CaAu4P2 (P42/mnm)

CaAu4P2 was derived from CaAg4P2 (P42/mnm; itself a constructed crystal) by replacing Ag by Au.

How was it computed?
VASP relaxed the cell in r2SCAN, with PBE PAW potentials (P, Ca_sv, Au), a 450 eV cutoff, Gaussian smearing of 0.1 eV. That geometry also served for the hybrid HSE06 (VASP). A copy was also relaxed with PBEsol (GPAW).

Computing times, on virtual CPUs of a shared Intel Xeon server
Method | k-points | One run
r2SCAN (VASP) | 4×4×8 | not given
r2SCAN (GPAW) | 4×4×8 | 4.8 min on 8 CPUs
PBEsol (GPAW) | 4×4×8 | 3.2 min on 4 CPUs
MS-B86bl (VASP) | 4×4×8 | not given
HSE06 (VASP) | 4×4×8 | not given
One run is the wall time to compute the 14-atom cell from scratch, at fixed geometry with those k-points, plus any analysis of its bands, orbitals and charges, which differs between methods. HSE06 (VASP) takes its exact exchange from every second k-point along each axis.

A machine-learned potential finds that this structure, once disturbed, distorts and gains at least 77 meV per atom. The formation energy's elemental references include orthorhombic P. HSE06 tends to make a metal's bands too wide and its moments too large, so a GGA is often nearer to measurement. The density of states is a broadened average over interpolated bands, and can be 20% or more from the value at the Fermi level itself. A review of the runs doubts the formation energy from r2SCAN (VASP), MS-B86bl (VASP) and HSE06 (VASP), as the cell's symmetry or starting geometry may have kept it from a lower structure.

Where are the atoms?
The crystal is tetragonal (P42/mnm). Its primitive cell in POSCAR format:
CaAu4P2
1.0
8.0219 0 0
0 8.0219 0
0 0 4.1393
P Ca Au
4 2 8
Direct
0.2615 0.2615 0
0.7385 0.7385 0
0.2385 0.7615 0.5
0.7615 0.2385 0.5
0 0 0
0.5 0.5 0.5
0.1964 0.5517 0
0.8036 0.4483 0
0.9483 0.6964 0.5
0.0517 0.3036 0.5
0.6964 0.9483 0.5
0.3036 0.0517 0.5
0.4483 0.8036 0
0.5517 0.1964 0

What does the calculation predict?
Formation energy (eV/atom): r2SCAN gives −0.340, PBEsol gives −0.337
Volume per atom (Å³): r2SCAN gives 19.03, PBEsol gives 18.54
Density of states within 0.4 eV of E_F (states/eV per atom): r2SCAN gives 0.19, HSE06 gives 0.15, PBEsol gives 0.21

It has no band gap in r2SCAN. It has none in HSE06 either.

What is known of its stability?
At 0 K, the machine-learned potential PET-MAD-S 1.6 finds no imaginary vibration in a supercell of 28 atoms.